Relaxed structures: Pnma MoO3(100) on Pnma YCuS2(101)

4 cells of MoO3(100) on 1 of YCuS2(101), with [001] along [010]; the film is strained by +0.7% and +0.2% in the plane and −0.2% along its normal. The learned potential PET-MAD placed the film on the substrate, for up to three pairs of terminations. DFT then relaxed up to 6 Å on each side of the interface, with the rest of the substrate held and the rest of the film rigid, and the same atoms of each slab alone.

The interface (16 Cu, 24 Mo, 72 O, 32 S and 16 Y atoms), relaxed in r2SCAN+rVV10:
160
Lattice="3.9301 0 0 0 14.775 0 0 0 57.6" pbc="T T F"
S 2.942 13.543 7.279
Cu 2.939 0.883 7.921
S 2.946 8.019 8.223
Cu 0.978 9.18 8.319
S 0.976 1.746 8.736
Y 0.978 13.673 8.974
Y 0.982 6.372 9.329
S 0.982 10.989 9.614
S 2.947 4.801 10.079
Y 2.942 2.073 10.667
Y 2.947 9.597 10.697
S 2.945 14.127 11.068
S 0.982 7.755 11.57
Cu 2.952 6.309 11.804
Cu 0.982 0.026 12.247
S 0.977 2.325 12.45
S 2.948 10.79 13.055
Cu 2.948 13.07 13.169
Cu 0.983 6.803 13.691
S 2.948 5.438 13.942
S 0.983 13.757 14.376
Y 0.983 3.638 14.778
Y 0.983 11.002 14.829
S 0.983 8.36 15.36
S 2.948 2.145 15.759
Y 2.948 6.867 16.341
Y 2.948 14.278 16.29
S 2.948 11.523 16.744
S 0.983 5.067 17.177
Cu 2.948 3.702 17.429
Cu 0.983 12.21 17.95
S 0.983 14.49 18.065
S 2.948 8.163 18.703
Cu 2.948 10.443 18.818
Cu 0.983 4.177 19.339
S 2.948 2.811 19.591
S 0.983 11.131 20.024
Y 0.983 1.012 20.427
Y 0.983 8.376 20.478
S 0.983 5.734 21.009
S 2.948 14.293 21.408
Y 2.948 11.652 21.939
Y 2.948 4.24 21.99
S 2.948 8.896 22.392
S 0.983 2.441 22.825
Cu 2.948 1.076 23.077
Cu 0.983 9.584 23.598
S 0.983 11.864 23.713
S 2.788 5.629 24.211
Cu 2.874 7.904 24.492
Cu 1.063 1.568 25.029
S 3.031 0.267 25.317
S 0.916 8.527 25.659
Y 0.814 5.74 25.969
Y 1.073 13.199 26.11
S 1.082 3.134 26.726
S 3.034 11.703 27.168
Y 2.934 8.979 27.664
Y 3.065 1.713 27.827
S 2.728 6.102 27.816
S 1.109 14.693 28.471
Cu 3.061 13.42 28.637
Cu 0.762 6.587 28.915
S 0.997 8.737 29.368
O 3.26 2.519 30.225
O 3.513 6.112 30.534
O 3.16 10.443 30.593
O 3.215 13.394 30.568
Mo 3.128 2.614 31.952
O 1.373 2.624 32.107
Mo 3.175 6.308 32.198
Mo 3.024 10.069 32.217
Mo 3.048 13.699 32.239
O 1.434 6.3 32.318
O 1.294 10.025 32.435
O 1.306 13.736 32.387
O 3.35 0.817 32.572
O 3.397 4.384 32.627
O 3.382 8.18 32.591
O 3.334 11.88 32.844
O 3.39 2.617 34.445
O 3.431 6.285 34.41
O 3.412 10.001 34.522
O 3.396 13.748 34.468
O 1.498 0.81 34.788
O 1.502 4.443 34.796
O 1.501 8.13 34.798
O 1.512 11.887 34.834
Mo 3.697 0.805 35.012
Mo 3.698 4.438 35.004
Mo 3.69 8.157 35.011
Mo 3.715 11.867 35.015
O 3.519 0.776 36.671
O 3.519 4.47 36.671
O 3.519 8.164 36.671
O 3.519 11.857 36.671
O 1.555 2.621 37.261
O 1.555 6.315 37.261
O 1.555 10.009 37.261
O 1.555 13.702 37.261
Mo 1.731 2.608 38.927
Mo 1.731 6.301 38.927
Mo 1.731 9.995 38.927
Mo 1.731 13.689 38.927
O 3.458 2.562 39.144
O 3.458 6.256 39.144
O 3.458 9.95 39.144
O 3.458 13.643 39.144
O 1.423 0.746 39.453
O 1.423 4.439 39.453
O 1.423 8.133 39.453
O 1.423 11.827 39.453
O 1.42 2.6 41.265
O 1.42 6.293 41.265
O 1.42 9.987 41.265
O 1.42 13.681 41.265
O 3.314 0.775 41.579
O 3.314 4.469 41.579
O 3.314 8.163 41.579
O 3.314 11.857 41.579
Mo 1.111 0.746 41.793
Mo 1.111 4.44 41.793
Mo 1.111 8.133 41.793
Mo 1.111 11.827 41.793
O 1.288 0.738 43.459
O 1.288 4.432 43.459
O 1.288 8.126 43.459
O 1.288 11.82 43.459
O 3.251 2.582 44.058
O 3.251 6.276 44.058
O 3.251 9.97 44.058
O 3.251 13.663 44.058
Mo 3.079 2.583 45.722
Mo 3.079 6.277 45.722
Mo 3.079 9.971 45.722
Mo 3.079 13.664 45.722
O 1.352 2.585 45.941
O 1.352 6.279 45.941
O 1.352 9.973 45.941
O 1.352 13.666 45.941
O 3.384 0.738 46.245
O 3.384 4.432 46.245
O 3.384 8.125 46.245
O 3.384 11.819 46.245
O 3.381 2.585 48.068
O 3.381 6.279 48.068
O 3.381 9.972 48.068
O 3.381 13.666 48.068
O 1.488 0.739 48.402
O 1.488 4.432 48.402
O 1.488 8.126 48.402
O 1.488 11.82 48.402
Mo 3.685 0.741 48.606
Mo 3.685 4.434 48.606
Mo 3.685 8.128 48.606
Mo 3.685 11.822 48.606
O 3.499 0.738 50.261
O 3.499 4.432 50.261
O 3.499 8.126 50.261
O 3.499 11.819 50.261

The strained slab of Pnma MoO3(100) alone (24 Mo and 72 O atoms), relaxed in r2SCAN+rVV10:
96
Lattice="3.9301 0 0 0 14.775 0 0 0 33.6" pbc="T T F"
O 3.263 2.668 6.973
O 3.262 6.362 6.973
O 3.263 10.055 6.973
O 3.263 13.749 6.973
Mo 3.082 2.668 8.628
Mo 3.082 6.362 8.629
Mo 3.081 10.056 8.628
Mo 3.081 13.749 8.629
O 1.349 2.669 8.837
O 1.349 6.363 8.837
O 1.349 10.056 8.837
O 1.349 13.75 8.837
O 3.387 0.822 9.158
O 3.387 4.516 9.158
O 3.387 8.21 9.158
O 3.387 11.903 9.158
O 3.405 2.667 10.974
O 3.405 6.361 10.974
O 3.405 10.055 10.974
O 3.405 13.748 10.974
O 1.511 0.821 11.289
O 1.511 4.514 11.289
O 1.511 8.208 11.289
O 1.511 11.902 11.288
Mo 3.714 0.82 11.499
Mo 3.714 4.514 11.499
Mo 3.714 8.208 11.499
Mo 3.714 11.901 11.499
O 3.532 0.82 13.16
O 3.532 4.514 13.16
O 3.532 8.208 13.16
O 3.532 11.902 13.16
O 1.568 2.665 13.751
O 1.568 6.359 13.751
O 1.568 10.053 13.751
O 1.568 13.746 13.751
Mo 1.744 2.652 15.416
Mo 1.744 6.346 15.416
Mo 1.744 10.039 15.416
Mo 1.744 13.733 15.416
O 3.47 2.606 15.633
O 3.47 6.3 15.633
O 3.47 9.994 15.633
O 3.47 13.687 15.633
O 1.436 0.79 15.942
O 1.436 4.483 15.942
O 1.436 8.177 15.942
O 1.436 11.871 15.942
O 1.433 2.644 17.754
O 1.433 6.337 17.754
O 1.433 10.031 17.754
O 1.433 13.725 17.754
O 3.327 0.82 18.068
O 3.327 4.513 18.068
O 3.327 8.207 18.068
O 3.327 11.901 18.068
Mo 1.124 0.79 18.282
Mo 1.124 4.484 18.282
Mo 1.124 8.177 18.282
Mo 1.124 11.871 18.282
O 1.3 0.782 19.948
O 1.3 4.476 19.948
O 1.3 8.17 19.948
O 1.3 11.864 19.948
O 3.264 2.626 20.547
O 3.264 6.32 20.547
O 3.264 10.014 20.547
O 3.264 13.707 20.547
Mo 3.092 2.627 22.211
Mo 3.092 6.321 22.211
Mo 3.092 10.015 22.211
Mo 3.092 13.709 22.211
O 1.365 2.629 22.43
O 1.365 6.323 22.43
O 1.365 10.017 22.43
O 1.365 13.71 22.43
O 3.396 0.782 22.734
O 3.396 4.476 22.734
O 3.396 8.169 22.734
O 3.396 11.863 22.734
O 3.394 2.629 24.557
O 3.394 6.323 24.557
O 3.394 10.016 24.557
O 3.394 13.71 24.557
O 1.501 0.783 24.891
O 1.501 4.476 24.891
O 1.501 8.17 24.891
O 1.501 11.864 24.891
Mo 3.698 0.785 25.095
Mo 3.698 4.479 25.095
Mo 3.698 8.172 25.095
Mo 3.698 11.866 25.095
O 3.512 0.782 26.75
O 3.512 4.476 26.75
O 3.512 8.17 26.75
O 3.512 11.863 26.75
